Relaxed surfaces of Ta3W4GeSi13 (I4mm)

Miller indices refer to the conventional cell with roughly a = 3.2 Å, c = 55.8 Å. A slab's termination, or an adsorbate's site, needn't be the most stable one. Unless it was free, the lattice is the bulk crystal's, which may come from another functional.

A (001) slab (2 Ge, 26 Si, 6 Ta and 8 W atoms), relaxed in r2SCAN+rVV10 with the first 28 atoms held:
42
Lattice="4.5718 0 0 0 4.5718 0 0 0 42.8138" pbc="T T F"
Si 0 0 12.88
Si 2.286 2.286 12.88
W 2.286 0 14.19
W 0 2.286 14.19
Si 0 0 15.469
Si 2.286 2.286 15.469
Si 2.286 0 16.794
Si 0 2.286 16.794
W 0 0 18.076
W 2.286 2.286 18.076
Si 2.286 0 19.381
Si 0 2.286 19.381
Si 0 0 20.708
Si 2.286 2.286 20.708
Ta 2.286 0 22.062
Ta 0 2.286 22.062
Si 0 0 23.414
Si 2.286 2.286 23.414
Si 2.286 0 24.742
Si 0 2.286 24.742
W 0 0 26.047
W 2.286 2.286 26.047
Si 2.286 0 27.328
Si 0 2.286 27.328
Si 0 0 28.654
Si 2.286 2.286 28.654
W 2.286 0 29.934
W 0 2.286 29.934
Ge 0.633 0.633 7.489
Si 4.534 2.392 8.919
Si 2.391 4.533 8.919
Ta 2.273 2.273 10.165
Ta 0.006 0.006 10.273
Si 4.56 2.283 11.557
Si 2.283 4.56 11.557
Si 0 0 31.258
Si 2.286 2.286 31.258
Si 0 2.285 32.512
Si 2.286 0 32.621
Ta 2.285 2.286 33.884
Ta 0 4.571 33.884
Ge 4.571 2.285 35.198

A (001) slab (1 Ge, 13 Si, 3 Ta and 4 W atoms), relaxed in r2SCAN+rVV10 with the first 13 atoms held:
21
Lattice="3.2328 0 0 0 3.2328 0 0 0 41.4155" pbc="T T F"
W 0 0 12.792
Si 1.616 1.616 14.071
Si 0 0 15.396
W 1.616 1.616 16.678
Si 0 0 17.982
Si 1.616 1.616 19.31
Ta 0 0 20.663
Si 1.616 1.616 22.016
Si 0 0 23.343
W 1.616 1.616 24.649
Si 0 0 25.93
Si 1.616 1.616 27.256
W 0 0 28.535
Si 0 0 7.618
Ta 1.616 1.616 8.814
Si 0 0 10.175
Si 1.616 1.616 11.479
Si 1.616 1.616 29.851
Si 0 0 31.175
Ta 1.616 1.616 32.5
Ge 0 0 33.943

A (110) slab (5 Ge, 65 Si, 15 Ta and 20 W atoms), relaxed in r2SCAN+rVV10:
105
Lattice="4.5718 0 0 -2.2859 27.9138 0 0 0 24.0437" pbc="T T F"
Ge 2.286 1.417 7.168
Si 0 2.96 7.334
Si 0 5.596 7.427
Si 0 10.819 7.449
Si 2.286 14.674 7.399
Ta 0 16.051 7.442
Si 2.286 17.424 7.404
Si 0 21.274 7.447
Si 0 26.47 7.396
Ta 2.286 27.842 7.445
Ta 2.286 4.251 7.451
Si 2.286 6.945 7.481
Si 2.286 9.433 7.451
Si 0 13.299 7.464
Si 0 18.799 7.469
Si 2.286 22.67 7.462
Si 2.286 25.157 7.489
W 0 8.2 7.616
W 2.286 12.049 7.619
W 2.286 20.049 7.62
W 0 23.895 7.625
Ta 2.286 0.019 9.644
Ge 0 1.435 9.646
Si 2.286 2.849 9.647
Ta 0 4.192 9.714
Si 2.286 5.537 9.717
Si 0 6.875 9.739
Si 0 9.468 9.748
Si 2.286 10.775 9.748
Si 2.286 13.37 9.732
Si 0 14.708 9.689
Ta 2.286 16.05 9.708
Si 0 17.392 9.692
Si 2.286 18.729 9.733
Si 2.286 21.324 9.748
Si 0 25.235 9.734
Si 2.286 26.553 9.706
W 2.286 8.175 9.789
W 0 12.065 9.788
W 0 20.035 9.79
Si 0 22.633 9.756
W 2.286 23.925 9.799
Ta 0 0.022 12.022
Ge 2.286 1.427 12.022
Si 0 2.821 12.022
Ta 2.286 4.169 12.022
Si 0 5.532 12.022
Si 2.286 6.844 12.022
W 0 8.163 12.022
Si 2.286 9.469 12.022
Si 0 10.773 12.022
W 2.286 12.078 12.022
Si 0 13.393 12.022
Si 2.286 14.703 12.022
Ta 0 16.05 12.022
Si 2.286 17.396 12.022
Si 0 18.706 12.022
W 2.286 20.022 12.022
Si 0 21.329 12.022
Si 2.286 22.632 12.022
W 0 23.947 12.022
Si 2.286 25.27 12.022
Si 0 26.584 12.022
W 2.286 23.925 14.245
Ta 0 4.192 14.33
Si 2.286 5.537 14.326
Si 0 6.875 14.305
W 2.286 8.175 14.255
Si 0 9.468 14.296
Si 2.286 10.775 14.295
W 0 12.065 14.255
Si 2.286 13.37 14.311
Ta 2.286 16.05 14.336
Si 2.286 18.729 14.311
W 0 20.035 14.254
Si 2.286 21.324 14.296
Si 0 22.633 14.288
Si 0 25.235 14.309
Si 2.286 26.553 14.338
Ta 2.286 0.019 14.4
Ge 0 1.435 14.398
Si 2.286 2.849 14.397
Si 0 14.708 14.354
Si 0 17.392 14.352
W 0 8.2 16.428
W 2.286 12.049 16.424
W 2.286 20.049 16.424
W 0 23.895 16.419
Ta 2.286 4.251 16.593
Si 0 5.596 16.617
Si 2.286 6.945 16.563
Si 2.286 9.433 16.592
Si 0 10.819 16.595
Si 0 13.299 16.58
Si 2.286 14.674 16.644
Ta 0 16.051 16.602
Si 2.286 17.424 16.639
Si 0 18.799 16.575
Si 0 21.274 16.596
Si 2.286 22.67 16.582
Si 2.286 25.157 16.555
Si 0 26.47 16.647
Ta 2.286 27.842 16.599
Si 0 2.96 16.709
Ge 2.286 1.417 16.876

A (107) slab (4 Ge, 52 Si, 12 Ta and 16 W atoms), relaxed in r2SCAN+rVV10 with the first 28 atoms held:
84
Lattice="3.2328 0 0 -1.6164 30.1198 0 0 0 25.9767" pbc="T T F"
W 1.616 3.289 11.49
Ta 0 7.59 11.49
W 1.616 11.891 11.489
W 0 16.1 11.451
Ta 1.616 20.405 11.452
Ta 0 24.899 11.529
W 1.616 29.2 11.529
Si 0 18.533 12.437
Si 0 1.494 12.507
Si 1.616 5.728 12.479
Si 0 10.074 12.496
Si 1.616 14.307 12.468
Si 1.616 23.035 12.518
Si 0 27.379 12.535
Si 1.616 16.709 13.442
Si 0 3.891 13.479
Si 1.616 8.236 13.496
Si 0 12.47 13.468
Ge 0 21.132 13.491
Si 1.616 25.545 13.535
Si 0 29.778 13.507
W 0 14.885 14.447
Ta 1.616 19.191 14.448
W 1.616 2.074 14.486
Ta 0 6.375 14.486
W 1.616 10.676 14.485
Ta 0 23.684 14.525
W 1.616 27.985 14.525
Ge 0 23.57 7.451
Si 0 6.171 7.621
Si 1.616 10.684 7.608
Si 0 14.807 7.623
Si 1.616 19.002 7.578
Si 1.616 28.02 7.644
Si 1.616 2 7.662
Ta 1.616 21.59 8.43
Ta 0 8.757 8.477
Ta 0 26.099 8.492
W 0 0.254 8.634
W 1.616 4.439 8.594
W 1.616 13.056 8.591
W 0 17.26 8.553
Si 1.616 6.93 9.419
Si 1.616 15.497 9.449
Si 0 19.746 9.375
Si 1.616 24.256 9.399
Si 0 2.685 9.49
Si 0 11.273 9.45
Si 0 28.59 9.492
Si 1.616 17.927 10.432
Si 1.616 0.882 10.509
Si 0 5.109 10.474
Si 1.616 9.463 10.478
Si 0 13.689 10.468
Ge 0 22.357 10.456
Si 1.616 26.777 10.512
Si 0 0.276 15.506
Si 1.616 4.503 15.496
Si 0 8.857 15.501
Si 1.616 13.084 15.466
Si 0 17.295 15.463
Si 0 26.161 15.542
Si 1.616 21.816 15.558
Si 0 2.694 16.524
Si 0 11.28 16.486
Si 1.616 15.494 16.492
Si 0 28.59 16.524
Si 1.616 7.037 16.557
Ge 0 19.897 16.589
Si 1.616 24.333 16.596
W 0 13.711 17.344
W 1.616 0.912 17.383
W 1.616 9.527 17.382
W 1.616 26.831 17.42
Ta 0 5.21 17.497
Ta 1.616 17.989 17.496
Ta 0 22.504 17.555
Si 1.616 11.965 18.318
Si 0 16.062 18.342
Si 1.616 29.28 18.349
Si 1.616 3.284 18.365
Si 0 7.795 18.355
Si 0 25.095 18.391
Si 1.616 20.561 18.465

A (112) slab (5 Ge, 65 Si, 15 Ta and 20 W atoms), relaxed in r2SCAN+rVV10 with the first 39 atoms held:
105
Lattice="4.5718 0 0 0 28.0073 0 0 0 26.174" pbc="T T F"
Si 2.286 16.973 11.031
Si 0 18.296 11.14
W 2.286 19.598 11.246
Si 0 20.874 11.351
Si 2.286 22.196 11.459
W 0 23.471 11.563
Si 2.286 24.779 11.671
Si 0 26.087 11.778
Ta 2.286 27.448 11.889
Ge 0 0.876 12.007
Si 2.286 2.269 12.121
Ta 0 3.62 12.231
Si 2.286 4.969 12.342
Si 0 6.288 12.45
W 2.286 7.593 12.557
Si 0 8.868 12.661
Si 2.286 10.189 12.769
W 0 11.466 12.874
Si 2.286 12.767 12.98
Si 0 14.09 13.089
Ta 2.286 15.439 13.199
Si 0 16.787 13.31
Si 2.286 18.11 13.418
W 0 19.411 13.524
Si 2.286 20.687 13.629
Si 0 22.009 13.737
W 2.286 23.284 13.842
Si 0 24.593 13.949
Si 2.286 25.901 14.056
Ta 0 27.261 14.167
Ge 2.286 0.689 14.285
Si 0 2.083 14.399
Ta 2.286 3.434 14.51
Si 0 4.782 14.62
Si 2.286 6.101 14.728
W 0 7.406 14.835
Si 2.286 8.681 14.939
Si 0 10.002 15.048
W 2.286 11.28 15.152
Si 2.286 3.233 7.116
Ge 0 1.283 7.651
Si 2.286 5.497 7.717
Ta 0 3.992 7.775
Si 0 6.792 7.903
Si 0 9.257 8.102
W 2.286 8.006 8.166
Si 2.286 10.615 8.215
Si 2.286 13.084 8.435
W 0 11.829 8.481
Si 0 14.471 8.489
Ta 2.286 15.815 8.648
Si 0 17.179 8.727
Si 2.286 18.537 8.869
Si 2.286 21.018 9.028
W 0 19.773 9.119
Si 0 22.399 9.162
W 2.286 23.624 9.436
Si 0 24.912 9.386
Si 2.286 26.189 9.467
Ge 2.286 1.011 9.582
Ta 0 27.615 9.623
Si 0 2.476 9.833
Ta 2.286 3.83 9.878
Si 0 5.189 10.065
Si 2.286 6.493 10.17
W 0 7.783 10.325
Si 2.286 9.076 10.4
Si 0 10.376 10.497
W 2.286 11.656 10.647
Si 0 12.957 10.702
Si 2.286 14.295 10.775
Ta 0 15.629 10.906
Si 0 12.579 15.269
Si 2.286 13.909 15.414
Ta 0 15.248 15.499
Si 2.286 16.578 15.627
Si 0 17.916 15.698
W 2.286 19.218 15.751
Si 0 20.491 15.897
Si 2.286 21.788 15.998
W 0 23.074 16.049
Si 2.286 24.371 16.241
Si 0 25.629 16.279
Ta 2.286 26.991 16.577
Ge 0 0.567 16.702
Ta 0 3.297 16.708
Si 2.286 2.186 16.865
Si 2.286 4.655 16.95
Si 0 5.991 17.014
W 2.286 7.251 16.968
Si 0 8.482 17.234
W 0 11.098 17.282
Si 2.286 9.847 17.358
Si 2.286 12.331 17.545
Si 0 13.696 17.684
Ta 2.286 15.064 17.766
Si 0 16.42 17.92
W 0 19.05 17.915
Si 2.286 17.792 17.969
Si 2.286 20.266 18.191
W 2.286 22.884 18.234
Si 0 21.631 18.295
Si 0 24.113 18.393
Ta 0 26.706 18.517
Si 2.286 25.445 18.729
